Relaxed crystal structures

SrAgO2 (P4/mmm), relaxed in r2SCANh:
{"group": "P4/mmm", "cell": {"a": 4.187, "c": 3.361}, "sites": [["Sr", "1d", 0.5, 0.5, 0.5], ["Ag", "1a", 0, 0, 0], ["O", "2f", 0, 0.5, 0]]}

LaAg2O4 (I41/a), relaxed in r2SCAN:
{"group": "I4_1/a", "origin": 2, "cell": {"a": 6.116, "c": 10.385}, "sites": [["La", "4b", 0, 0.25, 0.625], ["Ag", "8c", 0, 0, 0], ["O", "16f", 0.2995, 0.1017, 0.0717]]}

SrAg3O4 (Pm-3n), relaxed in r2SCANh:
{"group": "Pm-3n", "cell": {"a": 6.042}, "sites": [["Sr", "2a", 0, 0, 0], ["Ag", "6c", 0.25, 0, 0.5], ["O", "8e", 0.25, 0.25, 0.25]]}

SrAgO2 (Cmcm), relaxed in r2SCAN:
{"group": "Cmcm", "cell": {"a": 3.526, "b": 16.999, "c": 4.243}, "sites": [["Sr", "4c", 0, 0.3284, 0.25], ["Ag", "4c", 0, 0.0628, 0.25], ["O", "4c", 0, 0.1857, 0.25], ["O", "4c", 0, 0.9368, 0.25]]}

SrAgO2 (C2/m), relaxed in r2SCAN:
{"group": "C2/m", "cell": {"a": 6.872, "b": 3.321, "c": 6.399, "beta": 121.87}, "sites": [["Ag", "2a", 0, 0, 0], ["Sr", "2d", 0, 0.5, 0.5], ["O", "4i", 0.3075, 0, 0.747]]}
